Relaxed structures from a DFT study of Si on As's site in GaAs (F-43m)

They can include metastable forms and reference structures, such as a clean host or a free molecule. Learned potentials proposed many of the starting structures, and made any amorphous part.

A periodic cell (As127Ga128Si, charge -1), relaxed in HSE06:
256
Lattice="-11.3671 11.3671 11.3671 11.3671 -11.3671 11.3671 11.3671 11.3671 -11.3671" pbc="T T T"
Ga 11.368 8.526 -8.527
Ga 8.526 11.368 -8.527
As 7.107 7.107 -7.104
As 12.788 7.104 -7.104
As 9.948 9.948 -7.105
As 7.104 12.788 -7.104
Ga 11.365 5.682 -5.685
Ga 8.526 8.526 -5.686
As 7.101 4.262 -4.263
As 4.262 7.101 -4.263
As 9.945 7.104 -4.263
As 7.104 9.946 -4.263
Ga 11.365 2.84 -2.843
Ga 17.052 2.844 -2.842
Ga 8.522 5.681 -2.844
Ga 14.206 5.682 -2.843
Ga 5.68 8.522 -2.844
Ga 11.364 8.525 -2.84
Ga 8.525 11.365 -2.839
Ga 5.682 14.207 -2.843
Ga 2.844 17.053 -2.842
As 7.107 1.421 -1.418
As 12.788 1.421 -1.421
As 18.468 1.421 -1.418
As 4.262 4.262 -1.424
As 9.945 4.262 -1.421
As 15.629 4.263 -1.421
As 1.42 7.107 -1.418
As 7.103 7.103 -1.422
As 12.787 7.101 -1.424
As 4.262 9.946 -1.421
As 9.947 9.947 -1.419
As 1.42 12.788 -1.421
As 7.101 12.788 -1.424
As 4.263 15.629 -1.421
As 1.42 18.468 -1.418
Ga 11.368 -0.002 0.001
Ga 17.049 0.002 0.001
Ga 2.839 2.839 -0.008
Ga 8.526 2.84 0.001
Ga 14.207 2.844 0.001
Ga 5.681 5.681 -0.003
Ga 11.364 5.686 0
Ga 2.839 8.526 0.001
Ga 8.524 8.525 0
Ga 14.2 8.528 0.002
Ga -0.003 11.368 0.001
Ga 5.685 11.365 0
Ga 11.365 11.365 0.017
Ga 2.843 14.208 0.001
Ga 8.527 14.2 0.002
Ga 0.002 17.049 0.001
As 1.421 -1.42 1.418
As 7.104 -1.422 1.421
As 12.788 -1.424 1.422
As 18.471 -1.421 1.42
As -1.42 1.421 1.418
As 4.261 1.421 1.418
As 9.948 1.42 1.423
As 15.627 1.421 1.423
As 1.42 4.262 1.418
As 7.104 4.262 1.42
As 12.787 4.265 1.422
As -1.422 7.104 1.421
As 4.262 7.104 1.42
As 9.947 7.107 1.422
As 1.42 9.948 1.423
As 7.106 9.947 1.422
As -1.424 12.788 1.422
As 4.265 12.788 1.422
As 1.421 15.628 1.423
As -1.421 18.471 1.42
Ga 5.682 -2.841 2.844
Ga 2.841 0 2.84
Ga 8.526 -0.002 2.843
Ga 14.208 -0.002 2.842
Ga 0 2.841 2.84
Ga 5.682 2.84 2.84
Ga 11.367 2.843 2.842
Ga 17.049 2.844 2.843
Ga -2.841 5.682 2.844
Ga 2.84 5.682 2.84
Ga 8.525 5.686 2.839
Ga 14.206 5.691 2.844
Ga -0.002 8.526 2.843
Ga 5.685 8.525 2.839
Ga 11.365 8.542 2.84
Ga 2.843 11.368 2.842
Ga 8.542 11.365 2.84
Ga -0.002 14.208 2.842
Ga 5.691 14.206 2.844
Ga 2.843 17.05 2.843
As 7.101 -4.26 4.263
As 4.26 -1.419 4.263
As 9.947 -1.424 4.263
As 15.628 -1.424 4.263
As 1.42 1.421 4.263
As 7.104 1.421 4.263
As 12.788 1.421 4.263
As -1.419 4.26 4.263
As 4.26 4.26 4.262
As 9.947 4.265 4.263
As 15.628 4.265 4.263
As -4.26 7.101 4.263
As 1.42 7.104 4.263
As 7.101 7.101 4.263
As 12.788 7.114 4.263
As -1.424 9.947 4.263
As 4.265 9.947 4.263
As 9.948 9.948 4.276
As 1.42 12.788 4.263
As 7.113 12.788 4.263
As -1.424 15.629 4.263
As 4.265 15.629 4.263
Ga 5.685 -5.684 5.686
Ga 2.84 -2.841 5.686
Ga 8.525 -2.844 5.686
Ga 14.206 -2.85 5.681
Ga 0 0 5.685
Ga 5.682 0.001 5.686
Ga 11.367 -0.002 5.683
Ga 17.049 -0.002 5.682
Ga -2.841 2.841 5.686
Ga 2.841 2.841 5.685
Ga 8.526 2.844 5.682
Ga 14.208 2.843 5.683
Ga -5.684 5.686 5.686
Ga 0.001 5.682 5.686
Ga 5.682 5.682 5.682
Ga 11.369 5.691 5.681
Ga -2.844 8.525 5.686
Ga 2.843 8.526 5.682
Ga 8.527 8.528 5.675
Ga -0.002 11.368 5.683
Ga 5.691 11.369 5.681
Ga -2.85 14.206 5.681
Ga 2.843 14.208 5.683
As 4.262 -4.263 7.105
As 9.947 -4.265 7.103
As 1.42 -1.42 7.107
As 7.104 -1.421 7.105
As 12.788 -1.424 7.104
As -1.42 1.421 7.107
As 4.261 1.421 7.107
As 9.948 1.421 7.102
As 15.627 1.42 7.102
As -4.263 4.262 7.105
As 1.42 4.261 7.107
As 7.104 4.263 7.104
As 12.788 4.265 7.103
As -1.421 7.104 7.105
As 4.263 7.104 7.104
As 9.946 7.107 7.104
As -4.265 9.947 7.103
As 1.421 9.948 7.102
As 7.107 9.946 7.104
As 12.774 9.948 7.102
As -1.424 12.788 7.104
As 4.265 12.788 7.104
As 9.948 12.774 7.102
As 1.42 15.628 7.102
Ga 8.524 -5.683 8.526
Ga 14.2 -5.686 8.523
Ga 5.68 -2.839 8.528
Ga 11.364 -2.844 8.525
Ga 2.839 0.002 8.533
Ga 8.526 0.002 8.524
Ga 14.207 -0.002 8.524
Ga 0.002 2.839 8.533
Ga 5.683 2.844 8.528
Ga 11.368 2.844 8.524
Ga -2.839 5.681 8.528
Ga 2.844 5.683 8.528
Ga 8.528 5.686 8.523
Ga -5.684 8.525 8.526
Ga 0.002 8.526 8.524
Ga 5.686 8.528 8.523
Ga 11.376 8.528 8.523
Ga -2.844 11.365 8.525
Ga 2.843 11.368 8.524
Ga 8.527 11.376 8.523
Ga -5.686 14.2 8.523
As 9.947 -7.106 9.944
As 7.103 -4.262 9.947
As 4.262 -1.421 9.949
As 9.945 -1.421 9.946
As 7.107 1.421 9.943
As -1.421 4.262 9.949
As 4.261 4.261 9.949
As 9.946 4.263 9.946
As -4.262 7.103 9.947
As 1.421 7.107 9.943
As 7.105 7.105 9.945
As -7.106 9.947 9.944
As -1.421 9.946 9.946
As 4.263 9.946 9.946
As 9.946 9.946 9.943
As 1.421 1.421 9.956
Ga 8.525 -8.523 11.365
Ga 5.68 -5.681 11.37
Ga 11.364 -5.684 11.365
Ga 8.522 -2.839 11.37
Ga 5.681 0.009 11.37
Ga 2.843 2.843 11.384
Ga 8.523 2.844 11.367
Ga -5.681 5.681 11.37
Ga 0.008 5.681 11.369
Ga 5.684 5.684 11.367
Ga -8.523 8.525 11.365
Ga -2.839 8.522 11.37
Ga 2.844 8.523 11.367
Ga 8.528 8.528 11.364
Ga -5.684 11.365 11.365
As 7.104 -7.104 12.788
As 4.262 -4.26 12.788
As 1.434 -1.419 12.79
As 7.101 -1.421 12.788
As -1.419 1.434 12.79
As 4.26 1.407 12.79
As -4.26 4.262 12.788
As 1.407 4.26 12.79
As 7.102 4.261 12.789
As -7.104 7.104 12.788
As -1.421 7.101 12.788
As 4.261 7.102 12.789
Ga 5.681 -2.84 14.218
Ga 8.517 0.002 14.211
Ga 5.666 2.843 14.207
Ga -2.84 5.681 14.218
Ga 2.843 5.666 14.207
Ga 8.523 5.683 14.207
Ga 0.002 8.517 14.211
Ga 5.683 8.523 14.207
Ga 2.795 0.046 14.255
Ga 0.046 2.796 14.255
As 4.26 -1.419 15.616
Si 1.42 1.421 15.63
As 7.095 1.421 15.63
As -1.419 4.26 15.616
As 4.26 4.26 15.643
As 1.42 7.095 15.63
Ga 0.046 0.046 17.005
Ga 2.795 2.796 17.005
Ga 5.681 5.681 17.042
Ga 2.843 -2.825 17.052
Ga 5.666 -0.002 17.052
Ga -2.825 2.843 17.052
Ga -0.002 5.666 17.052
As 4.261 -4.261 18.47
As 4.26 1.434 18.469
As -4.261 4.261 18.47
As 1.434 4.26 18.469
Ga 2.843 -0.002 19.875
Ga -0.002 2.843 19.875
As 1.42 1.421 21.304
Ga 0.002 0.002 22.726

A periodic cell (As127Ga128Si, charge -1), relaxed in DD-r2SCAN (8.6% exact exchange):
256
Lattice="-11.3151 11.3151 11.3151 11.3151 -11.3151 11.3151 11.3151 11.3151 -11.3151" pbc="T T T"
Ga 11.316 8.487 -8.488
Ga 8.487 11.316 -8.488
As 7.074 7.075 -7.072
As 12.729 7.072 -7.072
As 9.902 9.903 -7.072
As 7.071 12.729 -7.072
Ga 11.312 5.657 -5.658
Ga 8.487 8.488 -5.659
As 7.069 4.243 -4.243
As 4.242 7.069 -4.243
As 9.9 7.072 -4.243
As 7.071 9.9 -4.243
Ga 11.313 2.828 -2.829
Ga 16.974 2.831 -2.829
Ga 8.483 5.655 -2.831
Ga 14.141 5.656 -2.83
Ga 5.654 8.483 -2.831
Ga 11.312 8.486 -2.826
Ga 8.486 11.313 -2.826
Ga 5.656 14.142 -2.83
Ga 2.831 16.975 -2.829
As 7.074 1.414 -1.411
As 12.729 1.414 -1.414
As 18.383 1.415 -1.411
As 4.242 4.243 -1.417
As 9.9 4.243 -1.414
As 15.557 4.244 -1.414
As 1.414 7.075 -1.411
As 7.071 7.071 -1.415
As 12.729 7.069 -1.417
As 4.242 9.9 -1.414
As 9.901 9.902 -1.412
As 1.414 12.73 -1.414
As 7.068 12.729 -1.417
As 4.243 15.558 -1.414
As 1.414 18.384 -1.411
Ga 11.316 -0.002 0.001
Ga 16.971 0.002 0.001
Ga 2.826 2.826 -0.008
Ga 8.487 2.827 0.001
Ga 14.142 2.831 0.001
Ga 5.654 5.655 -0.003
Ga 11.312 5.66 0
Ga 2.826 8.488 0.001
Ga 8.485 8.486 0
Ga 14.135 8.489 0.003
Ga -0.003 11.316 0.001
Ga 5.659 11.313 0
Ga 11.313 11.313 0.017
Ga 2.83 14.143 0.001
Ga 8.488 14.135 0.003
Ga 0.001 16.971 0.001
As 1.414 -1.413 1.412
As 7.071 -1.415 1.415
As 12.729 -1.417 1.416
As 18.386 -1.414 1.414
As -1.414 1.414 1.412
As 4.242 1.414 1.412
As 9.902 1.414 1.417
As 15.556 1.415 1.417
As 1.414 4.242 1.412
As 7.071 4.243 1.414
As 12.729 4.246 1.416
As -1.415 7.072 1.415
As 4.242 7.072 1.414
As 9.901 7.074 1.416
As 1.413 9.903 1.417
As 7.074 9.902 1.416
As -1.418 12.73 1.416
As 4.245 12.729 1.416
As 1.414 15.556 1.417
As -1.415 18.387 1.414
Ga 5.656 -2.828 2.831
Ga 2.828 0.001 2.827
Ga 8.487 -0.002 2.83
Ga 14.143 -0.002 2.83
Ga 0 2.828 2.827
Ga 5.656 2.828 2.827
Ga 11.315 2.831 2.83
Ga 16.971 2.831 2.83
Ga -2.828 5.656 2.831
Ga 2.827 5.657 2.827
Ga 8.486 5.66 2.827
Ga 14.141 5.666 2.832
Ga -0.003 8.487 2.83
Ga 5.659 8.486 2.827
Ga 11.313 8.503 2.827
Ga 2.83 11.316 2.83
Ga 8.503 11.314 2.827
Ga -0.002 14.143 2.83
Ga 5.665 14.141 2.832
Ga 2.83 16.972 2.83
As 7.068 -4.24 4.243
As 4.241 -1.412 4.244
As 9.901 -1.417 4.243
As 15.557 -1.417 4.243
As 1.414 1.414 4.243
As 7.071 1.414 4.243
As 12.729 1.414 4.243
As -1.413 4.241 4.244
As 4.241 4.241 4.243
As 9.901 4.246 4.243
As 15.557 4.246 4.243
As -4.241 7.069 4.243
As 1.414 7.072 4.243
As 7.068 7.069 4.243
As 12.729 7.081 4.243
As -1.418 9.902 4.243
As 4.245 9.902 4.243
As 1.414 12.729 4.243
As 7.081 12.729 4.243
As -1.418 15.557 4.243
As 4.245 15.557 4.243
As 9.902 9.903 4.257
Ga 8.488 8.489 5.649
Ga 5.659 -5.658 5.66
Ga 2.827 -2.828 5.66
Ga 8.486 -2.831 5.66
Ga 14.141 -2.837 5.655
Ga 0 0.001 5.66
Ga 5.656 0.001 5.66
Ga 11.315 -0.002 5.657
Ga 16.971 -0.002 5.657
Ga -2.828 2.828 5.66
Ga 2.828 2.828 5.66
Ga 8.487 2.831 5.657
Ga 14.143 2.831 5.657
Ga -5.658 5.66 5.66
Ga 0.001 5.657 5.66
Ga 5.656 5.656 5.656
Ga 11.317 5.666 5.655
Ga -2.832 8.486 5.66
Ga 2.83 8.487 5.657
Ga -0.002 11.316 5.657
Ga 5.665 11.318 5.655
Ga -2.837 14.141 5.655
Ga 2.83 14.143 5.657
As 7.074 -7.073 7.071
As 4.242 -4.243 7.073
As 9.901 -4.245 7.071
As 1.414 -1.413 7.075
As 7.071 -1.414 7.073
As 12.729 -1.417 7.071
As -1.414 1.414 7.075
As 4.242 1.414 7.075
As 9.902 1.415 7.07
As 15.556 1.414 7.07
As -4.244 4.243 7.073
As 1.414 4.242 7.075
As 7.071 4.244 7.072
As 12.729 4.246 7.071
As -1.415 7.072 7.073
As 4.243 7.072 7.072
As 9.9 7.075 7.072
As -4.246 9.902 7.071
As 1.414 9.903 7.07
As 7.074 9.901 7.072
As 12.715 9.903 7.07
As -1.418 12.729 7.071
As 4.245 12.73 7.071
As 9.902 12.716 7.07
As 1.413 15.556 7.07
Ga 8.485 -5.657 8.487
Ga 14.135 -5.66 8.484
Ga 5.654 -2.826 8.49
Ga 11.312 -2.831 8.487
Ga 2.826 0.003 8.494
Ga 8.487 0.002 8.485
Ga 14.142 -0.002 8.486
Ga 0.002 2.826 8.494
Ga 5.657 2.831 8.489
Ga 11.316 2.831 8.486
Ga -2.827 5.655 8.489
Ga 2.831 5.658 8.489
Ga 8.488 5.661 8.484
Ga -5.658 8.486 8.487
Ga 0.001 8.488 8.485
Ga 5.66 8.489 8.484
Ga 11.323 8.489 8.484
Ga -2.832 11.313 8.486
Ga 2.83 11.316 8.486
Ga 8.488 11.324 8.484
Ga -5.66 14.135 8.484
As 9.901 -7.073 9.899
As 7.071 -4.242 9.902
As 4.242 -1.414 9.904
As 9.9 -1.414 9.901
As 1.414 1.415 9.91
As 7.074 1.414 9.898
As -1.415 4.243 9.904
As 4.241 4.242 9.903
As 9.9 4.244 9.901
As -4.243 7.071 9.902
As 1.414 7.075 9.898
As 7.072 7.073 9.9
As -7.074 9.902 9.899
As -1.415 9.9 9.901
As 4.243 9.901 9.901
As 9.9 9.901 9.898
Ga 8.486 -8.484 11.313
Ga 5.654 -5.655 11.318
Ga 11.312 -5.658 11.313
Ga 8.483 -2.826 11.318
Ga 5.655 0.009 11.318
Ga 2.83 2.831 11.332
Ga 8.483 2.831 11.315
Ga -5.655 5.655 11.318
Ga 0.008 5.655 11.318
Ga 5.657 5.658 11.315
Ga -8.484 8.486 11.313
Ga -2.827 8.483 11.318
Ga 2.831 8.484 11.315
Ga 8.488 8.489 11.312
Ga -5.658 11.313 11.313
As 7.071 -7.071 12.73
As 4.242 -4.24 12.73
As 1.427 -1.412 12.732
As 7.068 -1.414 12.73
As -1.413 1.428 12.732
As 4.24 1.401 12.732
As -4.241 4.243 12.73
As 1.4 4.241 12.732
As 7.069 4.242 12.731
As -7.072 7.072 12.73
As -1.415 7.069 12.73
As 4.241 7.07 12.731
Ga 8.478 0.003 14.147
Ga 5.64 2.83 14.142
Ga 2.83 5.641 14.142
Ga 8.484 5.658 14.142
Ga 0.002 8.479 14.147
Ga 5.657 8.484 14.142
Ga 5.655 -2.826 14.153
Ga 2.782 0.046 14.19
Ga 0.045 2.783 14.19
Ga -2.827 5.655 14.153
As 4.24 -1.412 15.545
As -1.413 4.241 15.545
Si 1.414 1.414 15.558
As 7.062 1.414 15.558
As 4.24 4.241 15.572
As 1.414 7.063 15.558
Ga 0.045 0.046 16.927
Ga 2.782 2.783 16.927
Ga 2.83 -2.812 16.974
Ga 5.64 -0.002 16.974
Ga -2.812 2.831 16.975
Ga -0.002 5.641 16.974
Ga 5.655 5.655 16.964
As 4.241 -4.241 18.386
As 4.24 1.428 18.385
As 1.427 4.241 18.385
Ga 2.83 -0.002 19.785
Ga -0.002 2.83 19.785
As 1.414 1.414 21.207
Ga 0.002 0.003 22.622

A periodic cell (As127Ga128Si, charge -1), relaxed in r2SCAN:
256
Lattice="-11.3357 11.3357 11.3357 11.3357 -11.3357 11.3357 11.3357 11.3357 -11.3357" pbc="T T T"
Ga 11.336 8.503 -8.504
Ga 8.502 11.337 -8.504
As 7.087 7.088 -7.085
As 12.752 7.085 -7.085
As 9.92 9.921 -7.085
As 7.084 12.753 -7.085
Ga 11.333 5.667 -5.669
Ga 8.502 8.503 -5.67
As 7.081 4.251 -4.251
As 4.25 7.082 -4.251
As 9.918 7.085 -4.251
As 7.084 9.918 -4.251
Ga 11.333 2.833 -2.835
Ga 17.005 2.836 -2.834
Ga 8.498 5.665 -2.836
Ga 14.167 5.667 -2.835
Ga 5.665 8.499 -2.836
Ga 11.333 8.502 -2.831
Ga 8.501 11.333 -2.831
Ga 5.666 14.168 -2.835
Ga 2.836 17.006 -2.834
As 7.087 1.417 -1.414
As 12.752 1.417 -1.417
As 18.417 1.417 -1.414
As 4.25 4.251 -1.42
As 9.918 4.251 -1.417
As 15.586 4.252 -1.417
As 1.416 7.088 -1.414
As 7.083 7.084 -1.418
As 12.752 7.082 -1.42
As 4.25 9.918 -1.417
As 9.92 9.92 -1.414
As 1.416 12.753 -1.417
As 7.081 12.753 -1.42
As 4.251 15.586 -1.417
As 1.417 18.418 -1.414
Ga 11.336 -0.002 0.001
Ga 17.002 0.002 0.001
Ga 2.831 2.831 -0.008
Ga 8.502 2.832 0.001
Ga 14.168 2.836 0.001
Ga 5.665 5.665 -0.003
Ga 11.333 5.67 0
Ga 2.831 8.503 0.001
Ga 8.501 8.501 0
Ga 14.16 8.504 0.003
Ga -0.003 11.337 0.001
Ga 5.67 11.333 0
Ga 11.334 11.334 0.017
Ga 2.835 14.169 0.001
Ga 8.504 14.161 0.003
Ga 0.002 17.002 0.001
As 1.417 -1.416 1.414
As 7.084 -1.417 1.418
As 12.752 -1.42 1.418
As 18.42 -1.417 1.417
As -1.417 1.417 1.414
As 4.249 1.417 1.414
As 9.92 1.416 1.419
As 15.584 1.418 1.419
As 1.416 4.25 1.414
As 7.084 4.251 1.417
As 12.752 4.254 1.418
As -1.418 7.085 1.418
As 4.25 7.085 1.417
As 9.92 7.087 1.419
As 1.416 9.921 1.419
As 7.087 9.92 1.419
As -1.42 12.753 1.418
As 4.253 12.753 1.418
As 1.417 15.585 1.419
As -1.417 18.421 1.417
Ga 5.666 -2.833 2.836
Ga 2.833 0.001 2.832
Ga 8.502 -0.002 2.835
Ga 14.168 -0.002 2.835
Ga 0 2.833 2.832
Ga 5.666 2.833 2.832
Ga 11.336 2.836 2.835
Ga 17.002 2.836 2.835
Ga -2.833 5.667 2.836
Ga 2.832 5.667 2.832
Ga 8.501 5.67 2.832
Ga 14.167 5.676 2.837
Ga -0.003 8.503 2.835
Ga 5.67 8.502 2.832
Ga 11.334 8.519 2.833
Ga 2.835 11.336 2.835
Ga 8.518 11.334 2.833
Ga -0.002 14.169 2.835
Ga 5.675 14.167 2.837
Ga 2.835 17.003 2.835
As 7.081 -4.248 4.251
As 4.248 -1.415 4.252
As 9.919 -1.42 4.251
As 15.585 -1.42 4.251
As 1.416 1.417 4.251
As 7.084 1.417 4.251
As 12.752 1.417 4.251
As -1.415 4.249 4.252
As 4.248 4.249 4.251
As 9.919 4.254 4.251
As 15.585 4.254 4.251
As -4.248 7.082 4.251
As 1.416 7.085 4.251
As 7.081 7.082 4.251
As 12.752 7.094 4.251
As -1.42 9.92 4.251
As 4.253 9.92 4.251
As 9.921 9.922 4.265
As 1.416 12.753 4.251
As 7.094 12.753 4.251
As -1.42 15.586 4.251
As 4.253 15.586 4.251
Ga 5.67 -5.668 5.67
Ga 2.832 -2.833 5.67
Ga 8.501 -2.836 5.67
Ga 14.167 -2.842 5.666
Ga 0 0.001 5.67
Ga 5.666 0.001 5.67
Ga 11.336 -0.002 5.667
Ga 17.002 -0.002 5.667
Ga -2.834 2.833 5.67
Ga 2.833 2.833 5.67
Ga 8.502 2.836 5.667
Ga 14.168 2.836 5.667
Ga -5.668 5.67 5.67
Ga 0.001 5.667 5.67
Ga 5.666 5.667 5.666
Ga 11.338 5.676 5.666
Ga -2.837 8.502 5.67
Ga 2.835 8.503 5.667
Ga 8.504 8.504 5.659
Ga -0.002 11.336 5.667
Ga 5.675 11.338 5.666
Ga -2.842 14.167 5.666
Ga 2.835 14.169 5.667
As 4.25 -4.251 7.086
As 9.92 -4.253 7.084
As 1.416 -1.416 7.088
As 7.084 -1.417 7.086
As 12.752 -1.42 7.084
As -1.417 1.417 7.088
As 4.249 1.417 7.088
As 9.92 1.418 7.083
As 15.584 1.416 7.083
As -4.251 4.251 7.086
As 1.417 4.25 7.088
As 7.084 4.252 7.085
As 12.752 4.254 7.084
As -1.417 7.085 7.086
As 4.251 7.085 7.085
As 9.919 7.088 7.085
As -4.254 9.92 7.084
As 1.417 9.921 7.083
As 7.087 9.919 7.085
As 12.738 9.922 7.082
As 9.921 12.739 7.082
As -1.42 12.753 7.084
As 4.253 12.753 7.084
As 1.416 15.585 7.083
Ga 8.501 -5.667 8.502
Ga 14.16 -5.67 8.499
Ga 5.665 -2.831 8.505
Ga 11.333 -2.836 8.502
Ga 2.831 0.003 8.51
Ga 8.502 0.002 8.501
Ga 14.168 -0.002 8.501
Ga 0.002 2.831 8.51
Ga 5.667 2.836 8.504
Ga 11.336 2.836 8.501
Ga -2.832 5.665 8.505
Ga 2.836 5.668 8.504
Ga 8.504 5.671 8.499
Ga -5.668 8.501 8.502
Ga 0.002 8.503 8.501
Ga 5.67 8.505 8.499
Ga 11.344 8.504 8.499
Ga -2.837 11.333 8.502
Ga 2.835 11.337 8.501
Ga 8.504 11.345 8.499
Ga -5.671 14.161 8.499
As 9.92 -7.086 9.916
As 7.083 -4.25 9.92
As 4.25 -1.417 9.922
As 9.918 -1.417 9.919
As 1.416 1.417 9.928
As 7.087 1.417 9.916
As 4.249 4.25 9.921
As -1.417 4.251 9.922
As 9.918 4.252 9.919
As -4.251 7.084 9.92
As 1.417 7.088 9.916
As 7.085 7.086 9.918
As -7.087 9.92 9.916
As -1.417 9.918 9.919
As 4.251 9.919 9.919
As 9.918 9.919 9.916
Ga 8.501 -8.499 11.334
Ga 5.665 -5.665 11.339
Ga 11.333 -5.668 11.334
Ga 8.498 -2.831 11.339
Ga 5.665 0.009 11.339
Ga 8.499 2.836 11.336
Ga -5.665 5.665 11.339
Ga 0.009 5.665 11.339
Ga 5.668 5.668 11.335
Ga -8.5 8.502 11.334
Ga -2.832 8.499 11.339
Ga 2.836 8.5 11.336
Ga 8.504 8.505 11.333
Ga -5.668 11.333 11.334
Ga 2.835 2.836 11.353
As 7.084 -7.084 12.753
As 4.25 -4.248 12.753
As 1.43 -1.414 12.756
As 7.081 -1.417 12.753
As -1.415 1.431 12.756
As 4.247 1.403 12.756
As 1.402 4.248 12.756
As 7.082 4.25 12.754
As -4.248 4.251 12.753
As -7.085 7.085 12.753
As -1.417 7.082 12.753
As 4.249 7.082 12.754
Ga 5.665 -2.831 14.179
Ga 2.786 0.047 14.217
Ga 8.493 0.003 14.172
Ga 0.047 2.787 14.217
Ga 5.65 2.836 14.168
Ga -2.832 5.665 14.179
Ga 2.835 5.651 14.168
Ga 8.499 5.668 14.167
Ga 0.002 8.494 14.172
Ga 5.667 8.5 14.167
As 4.247 -1.414 15.573
Si 1.416 1.417 15.587
As 7.075 1.417 15.587
As -1.415 4.248 15.573
As 4.247 4.248 15.601
As 1.416 7.075 15.587
Ga 2.835 -2.817 17.005
Ga 0.047 0.047 16.957
Ga 5.65 -0.002 17.005
Ga -2.817 2.836 17.005
Ga 2.786 2.787 16.957
Ga -0.002 5.651 17.005
Ga 5.665 5.665 16.995
As 4.249 -4.248 18.419
As 4.247 1.431 18.418
As -4.249 4.25 18.419
As 1.43 4.248 18.418
Ga 2.835 -0.002 19.821
Ga -0.002 2.836 19.821
As 1.416 1.417 21.245
Ga 0.002 0.003 22.664
